Relaxed structures: P21/m Pt6Si5(001) on R-3m PtCoO2(11-20)

4 cells of Pt6Si5(001) on 3 of PtCoO2(11-20), with [010] along [2-201]; the film is strained by +4.1% and −3.9% in the plane and +0.2% along its normal. The learned potential PET-MAD placed the film on the substrate, for up to three pairs of terminations. DFT then relaxed up to 6 Å on each side of the interface, with the rest of the substrate held and the rest of the film rigid, and the same atoms of each slab alone.

The interface (27 Co, 54 O, 75 Pt and 40 Si atoms), relaxed in r2SCAN+rVV10:
196
Lattice="-3.2509 5.9398 0 -11.3781 -5.9398 0 0 0 40.32" pbc="T T F"
O -13.079 -1.012 6.978
O -8.202 -1.012 6.978
O -3.326 -1.012 6.978
Co -9.753 0.002 7.021
Co -4.877 0.002 7.021
Co 0 0.001 7.021
O -11.303 1.012 6.975
O -6.427 1.012 6.975
O -1.551 1.012 6.975
Pt -8.126 -2.97 7.147
Pt -6.5 2.97 7.147
Pt -1.624 2.97 7.147
O -10.536 -4.957 8.337
Pt -10.564 -2.97 8.323
O -10.593 -0.983 8.338
O -5.717 -0.984 8.338
Co -12.191 -0.001 8.283
Co -7.314 -0.001 8.283
Co -2.438 -0.001 8.283
O -8.91 0.983 8.337
O -4.034 0.983 8.337
Pt -8.938 2.97 8.323
Pt -4.062 2.97 8.323
O -4.092 4.956 8.338
O -13.004 -0.965 9.75
O -8.128 -0.965 9.75
O -3.252 -0.965 9.75
Co -9.752 0 9.747
Co -4.876 0 9.747
Co 0 0 9.747
O -11.377 0.965 9.749
O -6.5 0.965 9.749
O -1.624 0.965 9.749
Pt -8.126 -2.97 9.807
Pt -6.5 2.97 9.807
Pt -1.624 2.97 9.807
O -10.565 -4.976 11.147
O -10.565 -0.964 11.147
O -5.688 -0.964 11.147
Co -12.191 0 11.142
Co -7.314 0 11.142
Co -2.438 0 11.142
O -8.94 0.964 11.147
O -4.063 0.964 11.147
O -4.063 4.976 11.147
Pt -10.565 -2.97 11.171
Pt -5.689 -2.97 11.171
Pt -4.063 2.97 11.171
Pt -8.127 -2.97 12.546
O -13.004 -0.971 12.546
O -8.127 -0.971 12.546
O -3.251 -0.971 12.546
Co -9.753 0 12.546
Co -4.876 0 12.546
Co 0 0 12.546
O -11.378 0.971 12.546
O -6.502 0.971 12.546
O -1.625 0.971 12.546
Pt -6.502 2.97 12.546
Pt -1.625 2.97 12.546
O -10.565 -4.966 13.941
Pt -10.563 -2.967 13.939
O -10.559 -0.967 13.945
Co -12.186 0.004 13.926
O -8.927 0.978 13.948
Pt -4.066 2.963 13.948
O -4.074 4.966 13.945
Pt -5.677 -2.962 13.967
O -5.684 -0.962 13.974
Co -7.311 0.002 13.966
Co -2.447 -0.004 13.97
O -4.071 0.963 13.97
Pt -8.114 -2.953 15.312
O -13.008 -0.974 15.301
Co -0.007 -0.002 15.349
O -11.352 0.995 15.29
Pt -1.635 2.959 15.316
O -8.122 -0.961 15.376
O -3.246 -0.955 15.411
Co -9.735 0.015 15.363
Co -4.887 -0.002 15.411
O -6.518 0.967 15.386
O -1.642 0.955 15.388
Pt -6.508 2.978 15.359
O -10.557 -4.965 16.715
Pt -10.554 -2.974 16.672
O -10.556 -0.965 16.715
Co -12.168 0.026 16.654
Pt -4.072 2.968 16.718
O -4.066 4.956 16.738
Pt -5.732 -2.949 16.755
O -5.709 -0.96 16.822
Co -7.335 0.013 16.817
O -8.946 0.989 16.778
O -4.061 0.976 16.799
Co -2.429 0.009 16.851
Pt -12.939 -2.932 18.003
O -12.859 -0.951 18.026
Pt -8.229 -2.967 18.139
O -11.424 0.967 18.129
O -6.544 1.036 18.123
Pt -6.541 3.014 18.106
Co -3.177 5.751 18.224
O -8.158 -0.958 18.306
Co -9.818 0.038 18.334
Co -4.893 0.254 18.326
O -1.577 0.963 18.346
O -3.255 -0.856 18.373
Si -10.274 -3.202 19.41
Si -11.798 -0.259 19.376
Si -4.705 2.049 19.74
Si -7.367 -1.6 19.875
Si -3.344 4.208 19.936
Si -3.162 -1.395 20.01
Si -1.433 1.288 20.029
Pt -5.201 -2.63 20.104
Pt -6.67 0.638 20.341
Si -9.296 0.982 20.279
Pt -10.571 -5.355 20.46
Pt -12.363 -2.38 20.544
Pt -1.574 -0.535 21.554
Pt -3.168 2.247 21.577
Pt -7.134 -3.348 21.845
Pt -8.53 -0.711 21.815
Pt -4.407 -0.281 21.843
Pt -10.003 -3.061 21.884
Pt -11.496 -0.07 21.867
Pt -6.026 2.824 21.92
Si -4.989 -2.43 22.642
Si -6.525 0.572 22.718
Si -10.426 -5.266 22.849
Si -12.068 -2.252 22.885
Si -9.981 0.706 23.429
Si -2.881 0.648 23.468
Si -4.416 3.605 23.457
Si -8.506 -2.368 23.622
Pt -0.779 -0.157 24.429
Pt -2.36 2.813 24.474
Pt -10.659 -3.46 24.595
Pt -6.336 -3.138 24.606
Pt -12.302 -0.46 24.587
Pt -4.938 -0.44 24.569
Pt -8.013 -0.145 24.582
Pt -6.551 2.514 24.596
Si -8.469 -4.199 25.57
Si -10.095 -1.229 25.57
Si -2.78 -1.229 25.57
Si -4.406 1.741 25.57
Si -12.131 -4.194 26.408
Si -13.756 -1.224 26.408
Si -6.442 -1.224 26.408
Si -8.067 1.746 26.408
Pt -9.981 -3.074 27.244
Pt -11.606 -0.104 27.244
Pt -4.292 -0.104 27.244
Pt -5.917 2.866 27.244
Pt -6.994 -3.436 27.317
Pt -8.62 -0.466 27.317
Pt -1.305 -0.466 27.317
Pt -2.931 2.504 27.317
Si -9.418 -4.694 28.927
Pt -11.888 -4.083 28.889
Si -11.044 -1.725 28.927
Si -3.729 -1.725 28.927
Pt -13.514 -1.113 28.889
Pt -6.199 -1.113 28.889
Si -5.354 1.245 28.927
Pt -7.825 1.857 28.889
Si -6.864 -3.395 29.703
Si -8.49 -0.425 29.703
Si -1.175 -0.425 29.703
Si -2.801 2.545 29.703
Pt -8.61 -4.261 31.075
Pt -10.235 -1.291 31.075
Pt -2.921 -1.291 31.075
Pt -4.546 1.679 31.075
Si -10.868 -3.551 31.372
Pt -7.269 -1.676 31.399
Si -12.493 -0.581 31.372
Si -5.179 -0.581 31.372
Pt -8.895 1.294 31.399
Pt -1.58 1.294 31.399
Si -6.804 2.389 31.372
Pt -3.206 4.264 31.399
Pt -10.589 -5.31 32.984
Pt -12.214 -2.341 32.984
Pt -4.9 -2.341 32.984
Pt -6.525 0.629 32.984
Si -7.003 -3.42 33.361
Pt -9.24 -2.704 33.391
Si -8.629 -0.45 33.361
Si -1.314 -0.45 33.361
Pt -10.866 0.266 33.391
Pt -3.551 0.266 33.391
Si -2.94 2.52 33.361
Pt -5.177 3.236 33.391

The strained slab of P21/m Pt6Si5(001) alone (48 Pt and 40 Si atoms), relaxed in r2SCAN+rVV10:
88
Lattice="-3.2509 5.9398 0 -11.3781 -5.9398 0 0 0 28" pbc="T T F"
Si -11.61 0.024 6.987
Si -6.195 2.73 7.059
Si -10.094 -3.064 7.189
Pt -7.423 0.673 7.186
Si -5.455 -0.445 7.324
Si -7.888 -1.852 7.522
Si -1.255 1.494 7.602
Pt -12.255 -2.136 7.723
Pt -10.5 -5.374 7.804
Pt -5.11 -2.66 7.772
Si -9.699 1.049 7.942
Si -4.213 3.774 7.963
Pt -2.847 2.303 9.241
Pt -1.408 -0.268 9.334
Pt -4.397 -0.22 9.428
Pt -7.217 -3.17 9.452
Pt -8.511 -0.541 9.502
Pt -11.577 -0.064 9.541
Pt -5.988 2.808 9.542
Pt -10.084 -3.054 9.586
Si -12.248 -2.292 10.245
Si -10.554 -5.297 10.29
Si -4.921 -2.374 10.284
Si -6.471 0.587 10.274
Si -4.338 3.691 10.96
Si -10.029 0.732 11.062
Si -2.818 0.663 11.117
Si -8.55 -2.281 11.256
Pt -0.673 -0.143 12.145
Pt -2.347 2.876 12.11
Pt -10.637 -3.419 12.218
Pt -6.357 -3.11 12.174
Pt -12.234 -0.431 12.186
Pt -4.902 -0.439 12.17
Pt -7.994 -0.08 12.199
Pt -6.521 2.526 12.195
Si -8.463 -4.179 13.166
Si -10.088 -1.209 13.166
Si -2.774 -1.209 13.166
Si -4.399 1.761 13.166
Si -12.124 -4.174 14.004
Si -13.75 -1.204 14.004
Si -6.435 -1.204 14.004
Si -8.061 1.766 14.004
Pt -9.974 -3.054 14.839
Pt -11.6 -0.084 14.839
Pt -4.285 -0.084 14.839
Pt -5.911 2.886 14.839
Pt -6.988 -3.416 14.913
Pt -8.614 -0.446 14.913
Pt -1.299 -0.446 14.913
Pt -2.924 2.524 14.913
Si -9.412 -4.674 16.523
Pt -11.882 -4.063 16.484
Si -11.037 -1.704 16.523
Si -3.723 -1.704 16.523
Pt -13.507 -1.093 16.484
Pt -6.193 -1.093 16.484
Si -5.348 1.266 16.523
Pt -7.818 1.877 16.484
Si -6.858 -3.374 17.299
Si -8.483 -0.404 17.299
Si -1.169 -0.405 17.299
Si -2.794 2.565 17.299
Pt -8.603 -4.241 18.671
Pt -10.229 -1.271 18.671
Pt -2.914 -1.271 18.671
Pt -4.54 1.699 18.671
Si -10.861 -3.531 18.968
Pt -7.263 -1.656 18.995
Si -12.487 -0.561 18.968
Si -5.172 -0.561 18.968
Pt -8.889 1.314 18.995
Pt -1.574 1.314 18.995
Si -6.798 2.409 18.968
Pt -3.199 4.284 18.995
Pt -10.583 -5.29 20.58
Pt -12.208 -2.32 20.58
Pt -4.894 -2.32 20.58
Pt -6.519 0.65 20.58
Si -6.997 -3.399 20.957
Pt -9.234 -2.684 20.987
Si -8.623 -0.43 20.957
Si -1.308 -0.43 20.957
Pt -10.859 0.286 20.987
Pt -3.545 0.286 20.987
Si -2.933 2.54 20.957
Pt -5.17 3.256 20.987

The interface (27 Co, 54 O, 75 Pt and 40 Si atoms), relaxed in r2SCAN+rVV10:
196
Lattice="-3.2509 5.9398 0 -11.3781 -5.9398 0 0 0 40.32" pbc="T T F"
O -13.079 -1.012 6.768
O -8.202 -1.012 6.768
O -3.326 -1.012 6.768
Co -9.753 0.002 6.811
Co -4.877 0.002 6.811
Co 0 0.001 6.811
O -11.303 1.012 6.764
O -6.427 1.012 6.764
O -1.551 1.012 6.764
Pt -8.126 -2.97 6.937
Pt -6.5 2.97 6.937
Pt -1.624 2.97 6.937
O -10.536 -4.957 8.126
Pt -10.564 -2.97 8.112
O -10.593 -0.983 8.127
O -5.717 -0.984 8.127
Co -12.191 -0.001 8.072
Co -7.314 -0.001 8.072
Co -2.438 -0.001 8.072
O -8.91 0.983 8.126
O -4.034 0.983 8.126
Pt -8.938 2.97 8.112
Pt -4.062 2.97 8.112
O -4.092 4.956 8.127
O -13.004 -0.965 9.54
O -8.128 -0.965 9.54
O -3.252 -0.965 9.54
Co -9.752 0 9.537
Co -4.876 0 9.537
Co 0 0 9.537
O -11.377 0.965 9.539
O -6.5 0.965 9.539
O -1.624 0.965 9.539
Pt -8.126 -2.97 9.597
Pt -6.5 2.97 9.597
Pt -1.624 2.97 9.597
O -10.565 -4.976 10.937
O -10.565 -0.964 10.937
O -5.688 -0.964 10.937
Co -12.191 0 10.932
Co -7.314 0 10.932
Co -2.438 0 10.932
O -8.94 0.964 10.937
O -4.063 0.964 10.937
O -4.063 4.976 10.937
Pt -10.565 -2.97 10.961
Pt -5.689 -2.97 10.961
Pt -4.063 2.97 10.961
Pt -8.127 -2.97 12.336
O -13.004 -0.971 12.336
O -8.127 -0.971 12.336
O -3.251 -0.971 12.336
Co -9.753 0 12.336
Co -4.876 0 12.336
Co 0 0 12.336
O -11.378 0.971 12.336
O -6.502 0.971 12.336
O -1.625 0.971 12.336
Pt -6.502 2.97 12.336
Pt -1.625 2.97 12.336
O -10.561 -4.974 13.738
Pt -10.563 -2.974 13.728
O -10.561 -0.974 13.738
Co -12.187 -0.005 13.742
Co -2.437 -0.006 13.75
O -8.929 0.966 13.74
Pt -8.934 2.969 13.746
Pt -4.061 2.965 13.741
O -4.062 4.965 13.744
O -5.681 -0.972 13.751
Co -7.303 -0.003 13.751
O -4.063 0.963 13.752
Pt -8.105 -2.98 15.109
O -12.995 -0.977 15.137
Co -9.731 -0.008 15.148
O -11.359 0.958 15.135
O -1.618 0.959 15.141
Pt -6.487 2.964 15.11
Pt -1.623 2.962 15.092
O -8.103 -0.979 15.151
O -3.244 -0.976 15.151
Co -14.616 -0.006 15.159
Co -4.868 -0.006 15.182
O -6.493 0.959 15.162
O -10.519 -4.957 16.517
Pt -10.512 -2.977 16.494
O -10.534 -0.978 16.549
O -8.904 0.964 16.53
Pt -8.914 2.955 16.525
Pt -4.054 2.965 16.529
O -5.681 -0.986 16.589
Co -12.151 0.011 16.569
Co -7.31 -0.03 16.602
Co -2.421 0.006 16.588
O -4.062 0.972 16.578
O -4.039 4.971 16.578
Pt -8.067 -3.023 17.833
Pt -1.592 2.901 17.753
Pt -6.478 3.018 17.84
O -12.998 -0.972 17.943
O -11.312 0.95 17.9
O -1.594 0.96 17.901
Co -11.358 -5.84 18.023
O -8.14 -1.023 17.958
O -3.251 -0.951 17.965
Co -9.728 -0.015 17.963
O -6.536 0.97 17.996
Co -4.892 -0.084 18.093
Si -12.812 -1.38 19.621
Si -7.097 1.396 19.63
Si -5.528 -1.425 20.022
Pt -9.307 2.202 20.041
Pt -9.225 -3.35 20.11
Pt -10.745 -0.401 20.126
Pt -3.282 -0.424 20.099
Pt -4.992 2.404 20.07
Si -11.288 -4.548 20.162
Pt -7.829 -0.797 20.195
Pt -2.107 2.341 20.305
Pt -3.691 5.005 20.31
Si -11.129 1.37 21.618
Si -9.646 -1.688 21.683
Si -3.741 1.265 21.684
Si -5.454 4.099 21.659
Si -7.019 -0.411 22.339
Si -8.51 2.569 22.251
Si -12.573 -3.275 22.381
Pt -4.572 -1.022 22.42
Pt -10.258 -4.1 22.502
Si -3.061 5.457 22.508
Pt -11.964 -0.936 22.576
Pt -6.172 1.876 22.552
Pt -11.117 1.335 24.038
Pt -6.463 -2.062 24.06
Pt -9.48 -1.705 24.051
Pt -8.205 0.919 24.073
Pt -0.875 0.983 24.121
Pt -3.799 1.23 24.062
Pt -2.443 3.799 24.145
Pt -5.429 4.251 24.06
Si -10.026 -3.911 24.954
Si -11.652 -0.941 24.954
Si -4.337 -0.941 24.954
Si -5.963 2.029 24.954
Si -7.996 -0.937 25.792
Si -9.621 2.033 25.792
Si -2.307 2.033 25.792
Si -3.932 5.003 25.792
Pt -11.557 -4.679 26.822
Pt -10.084 -2.042 26.772
Pt -13.183 -1.709 26.822
Pt -5.868 -1.709 26.822
Pt -11.709 0.928 26.772
Pt -4.395 0.928 26.772
Pt -7.494 1.261 26.822
Pt -6.02 3.898 26.772
Si -7.965 -2.816 27.799
Si -9.59 0.154 27.799
Si -2.276 0.154 27.799
Si -3.901 3.124 27.799
Si -11.626 -2.811 28.637
Si -13.252 0.159 28.637
Si -5.937 0.159 28.637
Si -7.562 3.129 28.637
Pt -9.428 -1.682 29.49
Pt -11.053 1.288 29.49
Pt -3.739 1.288 29.49
Pt -5.364 4.258 29.49
Pt -6.491 -2.064 29.561
Pt -8.117 0.906 29.561
Pt -0.802 0.906 29.561
Pt -2.428 3.876 29.561
Pt -11.396 -2.711 31.063
Pt -13.022 0.259 31.063
Pt -5.707 0.259 31.063
Pt -7.333 3.229 31.063
Si -8.994 -3.352 31.21
Si -10.62 -0.383 31.21
Si -3.305 -0.383 31.21
Si -4.931 2.587 31.21
Si -6.409 -2.035 31.992
Si -8.034 0.935 31.992
Si -0.72 0.935 31.992
Si -2.345 3.905 31.992
Pt -8.229 -2.947 33.363
Si -10.503 -2.255 33.424
Pt -9.854 0.023 33.363
Pt -2.54 0.023 33.363
Si -12.128 0.715 33.424
Si -4.814 0.715 33.424
Pt -4.165 2.993 33.363
Si -6.439 3.685 33.424
Pt -12.598 -3.341 33.56
Pt -14.224 -0.371 33.56
Pt -6.909 -0.371 33.56
Pt -8.535 2.599 33.56

The strained slab of P21/m Pt6Si5(001) alone (48 Pt and 40 Si atoms), relaxed in r2SCAN+rVV10:
88
Lattice="-3.2509 5.9398 0 -11.3781 -5.9398 0 0 0 26.88" pbc="T T F"
Pt -8.997 -3.504 6.728
Pt -3.3 -0.525 6.723
Pt -10.668 -0.444 6.719
Pt -4.991 2.525 6.725
Si -11.13 -4.551 6.82
Si -12.745 -1.579 6.808
Si -5.429 -1.573 6.815
Si -7.069 1.384 6.814
Pt -7.688 -0.884 6.909
Pt -9.327 2.1 6.899
Pt -2.007 2.1 6.908
Pt -3.631 5.057 6.901
Si -9.521 -1.793 8.213
Si -3.834 1.18 8.213
Si -11.114 1.188 8.292
Si -5.428 4.162 8.293
Si -14.134 -0.411 8.996
Si -8.446 2.561 8.994
Si -12.676 -3.46 9.094
Si -6.989 -0.494 9.096
Pt -10.245 -4.015 9.188
Pt -11.801 -1.159 9.192
Pt -4.549 -1.044 9.186
Pt -6.118 1.806 9.193
Pt -9.398 -1.738 10.672
Pt -11.08 1.211 10.678
Pt -3.711 1.233 10.672
Pt -5.389 4.178 10.679
Pt -6.452 -2.187 10.758
Pt -0.769 0.781 10.759
Pt -8.157 0.902 10.758
Pt -2.461 3.87 10.759
Si -9.971 -3.966 11.608
Si -11.596 -0.996 11.608
Si -4.282 -0.996 11.608
Si -5.907 1.974 11.608
Si -7.94 -0.991 12.446
Si -9.566 1.978 12.446
Si -2.251 1.978 12.446
Si -3.877 4.948 12.446
Pt -10.029 -2.097 13.426
Pt -11.654 0.873 13.426
Pt -4.34 0.873 13.426
Pt -5.965 3.843 13.426
Pt -11.502 -4.734 13.476
Pt -13.127 -1.764 13.476
Pt -5.813 -1.764 13.476
Pt -7.438 1.206 13.476
Si -7.909 -2.871 14.453
Si -9.534 0.099 14.453
Si -2.22 0.099 14.453
Si -3.845 3.069 14.453
Si -11.571 -2.866 15.291
Si -13.196 0.104 15.291
Si -5.882 0.104 15.291
Si -7.507 3.074 15.291
Pt -9.372 -1.737 16.143
Pt -10.998 1.233 16.143
Pt -3.683 1.233 16.143
Pt -5.309 4.203 16.143
Pt -6.436 -2.118 16.215
Pt -8.061 0.852 16.215
Pt -0.747 0.851 16.215
Pt -2.372 3.821 16.215
Pt -11.341 -2.766 17.717
Pt -12.966 0.204 17.717
Pt -5.652 0.204 17.717
Pt -7.277 3.174 17.717
Si -8.939 -3.407 17.864
Si -10.564 -0.437 17.864
Si -3.249 -0.437 17.864
Si -4.875 2.533 17.864
Si -6.353 -2.09 18.646
Si -7.979 0.88 18.646
Si -0.664 0.88 18.646
Si -2.29 3.85 18.646
Pt -8.174 -3.001 20.017
Pt -9.799 -0.031 20.017
Pt -2.485 -0.031 20.017
Pt -4.11 2.939 20.017
Si -10.448 -2.309 20.077
Si -12.073 0.66 20.077
Si -4.758 0.66 20.077
Si -6.384 3.63 20.077
Pt -12.543 -3.396 20.214
Pt -14.168 -0.426 20.214
Pt -6.854 -0.426 20.214
Pt -8.479 2.544 20.214

The interface (27 Co, 54 O, 75 Pt and 40 Si atoms), relaxed in r2SCAN+rVV10:
196
Lattice="-3.2509 5.9398 0 -11.3781 -5.9398 0 0 0 40.32" pbc="T T F"
O -13.079 -1.012 6.617
O -8.202 -1.012 6.617
O -3.326 -1.012 6.617
O -11.303 1.012 6.613
O -6.427 1.012 6.613
O -1.551 1.012 6.613
Co -9.753 0.002 6.66
Co -4.877 0.002 6.66
Co 0 0.001 6.66
Pt -8.126 -2.97 6.785
Pt -6.5 2.97 6.785
Pt -1.624 2.97 6.785
Co -12.191 -0.001 7.921
Co -7.314 -0.001 7.921
Co -2.438 -0.001 7.921
O -10.536 -4.957 7.975
Pt -10.564 -2.97 7.961
O -10.593 -0.983 7.976
O -5.717 -0.984 7.976
O -8.91 0.983 7.975
O -4.034 0.983 7.975
Pt -8.938 2.97 7.961
Pt -4.062 2.97 7.961
O -4.092 4.956 7.976
Pt -8.126 -2.97 9.446
O -13.004 -0.965 9.388
O -8.128 -0.965 9.388
O -3.252 -0.965 9.388
Co -9.752 0 9.386
Co -4.876 0 9.386
Co 0 0 9.386
O -11.377 0.965 9.388
O -6.5 0.965 9.388
O -1.624 0.965 9.388
Pt -6.5 2.97 9.446
Pt -1.624 2.97 9.446
O -10.565 -4.976 10.786
Pt -10.565 -2.97 10.809
Pt -5.689 -2.97 10.809
O -10.565 -0.964 10.786
O -5.688 -0.964 10.786
Co -12.191 0 10.781
Co -7.314 0 10.781
Co -2.438 0 10.781
O -8.94 0.964 10.786
O -4.063 0.964 10.786
Pt -4.063 2.97 10.809
O -4.063 4.976 10.786
Pt -8.127 -2.97 12.185
O -13.004 -0.971 12.185
O -8.127 -0.971 12.185
O -3.251 -0.971 12.185
Co -9.753 0 12.185
Co -4.876 0 12.185
Co 0 0 12.185
O -11.378 0.971 12.185
O -6.502 0.971 12.185
O -1.625 0.971 12.185
Pt -6.502 2.97 12.185
Pt -1.625 2.97 12.185
O -10.573 -4.976 13.605
Pt -10.574 -2.978 13.585
Pt -5.681 -2.966 13.569
O -10.576 -0.977 13.578
O -5.681 -0.965 13.592
Co -12.197 -0.004 13.598
Co -7.309 0.005 13.585
Co -2.44 0.001 13.611
O -8.936 0.973 13.579
O -4.058 0.972 13.6
Pt -4.056 2.971 13.614
O -4.063 4.973 13.606
Pt -8.13 -2.976 14.911
O -13.012 -0.97 15.008
O -8.129 -0.97 14.953
O -3.247 -0.96 15.023
Co -9.758 -0.004 14.983
Co -4.873 0.005 15.023
Co -0.01 -0.004 15.03
O -11.387 0.963 14.99
O -6.486 0.983 14.972
O -1.64 0.963 15.033
Pt -6.49 2.977 14.959
Pt -1.637 2.966 14.992
Pt -5.694 -2.97 16.311
Pt -10.602 -2.993 16.379
O -10.594 -1.002 16.357
O -5.698 -0.976 16.391
Co -12.209 -0.038 16.446
Co -7.31 0.003 16.389
O -8.941 0.977 16.354
O -4.07 0.977 16.447
Pt -4.072 2.977 16.429
O -4.078 4.966 16.431
O -10.58 -4.992 16.456
Co -2.444 0.008 16.48
Pt -8.113 -2.931 17.538
O -8.124 -1.001 17.635
Pt -6.624 2.884 17.689
Pt -12.988 -2.95 17.759
O -13.003 -0.996 17.801
O -3.329 -0.993 17.845
Co -9.711 -0.181 17.797
O -11.335 0.949 17.83
O -6.546 0.946 17.808
O -1.568 0.975 17.829
Co -4.924 0.132 17.934
Co -3.222 5.851 17.877
Si -6.012 4.404 19.424
Si -11.456 1.165 19.532
Si -9.82 -1.668 19.619
Pt -3.792 3.629 19.571
Si -4.139 1.298 19.737
Pt -1.887 0.534 19.927
Pt -7.657 -2.567 20.058
Pt -9.216 0.61 20.11
Pt -11.727 -2.921 20.155
Pt -13.563 0.372 20.208
Pt -7.914 3.24 20.229
Pt -6.182 0.001 20.259
Si -13.255 -1.616 21.508
Pt -5.37 2.48 21.739
Pt -11.2 -0.531 21.778
Pt -3.718 -0.447 21.849
Si -7.492 1.456 21.845
Pt -9.484 -3.378 21.927
Si -11.589 -4.489 22.021
Si -5.844 -1.528 22.022
Pt -2.469 2.152 22.117
Pt -4.039 5.105 22.102
Pt -8.111 -0.817 22.198
Pt -9.76 2.172 22.257
Si -9.905 -1.65 23.508
Si -11.528 1.208 23.484
Si -4.189 1.285 23.5
Si -5.759 4.22 23.489
Pt -10.584 -3.987 24.339
Pt -4.852 -1.003 24.315
Si -7.323 -0.381 24.316
Pt -6.464 1.988 24.315
Si -8.945 2.567 24.348
Si -1.644 2.608 24.26
Si -3.224 5.525 24.253
Pt -12.155 -1.005 24.379
Pt -9.772 -1.655 25.916
Pt -11.397 1.315 25.916
Pt -4.082 1.315 25.916
Pt -5.708 4.285 25.916
Pt -6.778 -2.013 25.994
Pt -8.403 0.956 25.994
Pt -1.089 0.956 25.994
Pt -2.714 3.926 25.994
Si -10.323 -3.866 26.825
Si -11.948 -0.896 26.825
Si -4.634 -0.896 26.825
Si -6.259 2.074 26.825
Si -8.292 -0.892 27.663
Si -9.918 2.078 27.663
Si -2.603 2.078 27.663
Si -4.229 5.048 27.663
Pt -10.38 -1.997 28.643
Pt -12.006 0.973 28.643
Pt -4.691 0.973 28.643
Pt -6.317 3.943 28.643
Pt -11.854 -4.634 28.693
Pt -13.479 -1.664 28.693
Pt -6.164 -1.664 28.693
Pt -7.79 1.306 28.693
Si -8.288 -2.792 29.704
Si -9.913 0.178 29.704
Si -2.599 0.178 29.704
Si -4.224 3.148 29.704
Si -11.896 -2.765 30.568
Si -13.522 0.205 30.568
Si -6.207 0.205 30.568
Si -7.833 3.175 30.568
Pt -6.768 -2.02 31.341
Pt -8.393 0.949 31.341
Pt -1.079 0.949 31.341
Pt -2.704 3.919 31.341
Pt -9.822 -1.7 31.407
Pt -11.447 1.27 31.407
Pt -4.133 1.27 31.407
Pt -5.758 4.24 31.407
Pt -11.788 -2.712 33.118
Pt -13.414 0.258 33.118
Pt -6.099 0.258 33.118
Pt -7.724 3.228 33.118
Si -9.203 -3.285 33.198
Si -10.828 -0.315 33.198
Si -3.514 -0.315 33.198
Si -5.139 2.655 33.198
Si -6.83 -2.062 33.712
Si -8.456 0.908 33.712
Si -1.141 0.908 33.712
Si -2.767 3.878 33.712

The strained slab of P21/m Pt6Si5(001) alone (48 Pt and 40 Si atoms), relaxed in r2SCAN+rVV10:
88
Lattice="-3.2509 5.9398 0 -11.3781 -5.9398 0 0 0 28" pbc="T T F"
Si -9.692 -1.688 7.041
Si -4.05 1.337 7.041
Si -11.374 1.358 7.038
Si -5.655 4.265 7.039
Pt -7.468 -2.366 7.138
Pt -9.191 0.566 7.141
Pt -1.86 0.567 7.132
Pt -3.435 3.567 7.12
Pt -11.736 -2.819 7.512
Pt -6.13 0.291 7.539
Pt -13.48 0.351 7.506
Pt -7.714 3.173 7.537
Si -13.167 -1.515 8.991
Pt -9.384 -3.36 9.107
Si -5.837 -1.508 9.119
Pt -11.086 -0.422 9.052
Pt -3.737 -0.411 9.072
Pt -5.331 2.579 9.095
Si -7.435 1.48 9.221
Si -11.497 -4.458 9.259
Pt -8.092 -0.771 9.39
Pt -9.702 2.169 9.396
Pt -2.384 2.176 9.386
Pt -4.02 5.168 9.387
Si -9.838 -1.634 10.76
Si -11.439 1.29 10.765
Si -4.121 1.31 10.766
Si -5.756 4.297 10.767
Si -7.293 -0.365 11.536
Si -8.918 2.609 11.538
Si -1.6 2.62 11.531
Si -3.21 5.574 11.53
Pt -10.518 -3.941 11.564
Pt -12.139 -0.975 11.578
Pt -4.836 -0.976 11.557
Pt -6.456 1.995 11.561
Pt -6.75 -1.986 13.233
Pt -9.744 -1.627 13.155
Pt -8.376 0.984 13.233
Pt -1.061 0.984 13.233
Pt -11.37 1.343 13.155
Pt -4.055 1.343 13.155
Pt -2.687 3.954 13.233
Pt -5.681 4.312 13.155
Si -10.296 -3.839 14.063
Si -11.921 -0.869 14.063
Si -4.606 -0.869 14.063
Si -6.232 2.101 14.063
Si -8.265 -0.864 14.901
Si -9.89 2.105 14.901
Si -2.576 2.106 14.901
Si -4.201 5.075 14.901
Pt -11.826 -4.607 15.931
Pt -10.353 -1.97 15.882
Pt -13.452 -1.637 15.931
Pt -6.137 -1.637 15.931
Pt -11.979 1 15.882
Pt -4.664 1 15.882
Pt -7.763 1.333 15.931
Pt -6.289 3.97 15.882
Si -8.261 -2.764 16.942
Si -9.886 0.206 16.942
Si -2.572 0.205 16.942
Si -4.197 3.175 16.942
Si -11.869 -2.737 17.807
Si -13.494 0.233 17.807
Si -6.18 0.233 17.807
Si -7.805 3.202 17.807
Pt -6.741 -1.993 18.58
Pt -9.794 -1.672 18.645
Pt -8.366 0.977 18.58
Pt -1.052 0.977 18.58
Pt -11.42 1.297 18.645
Pt -4.105 1.298 18.645
Pt -2.677 3.947 18.58
Pt -5.731 4.267 18.645
Si -9.175 -3.258 20.437
Pt -11.761 -2.685 20.356
Si -10.801 -0.288 20.437
Si -3.486 -0.288 20.437
Pt -13.386 0.285 20.356
Pt -6.072 0.285 20.356
Si -5.112 2.682 20.437
Pt -7.697 3.255 20.356
Si -6.803 -2.035 20.951
Si -8.429 0.935 20.951
Si -1.114 0.935 20.951
Si -2.74 3.905 20.951
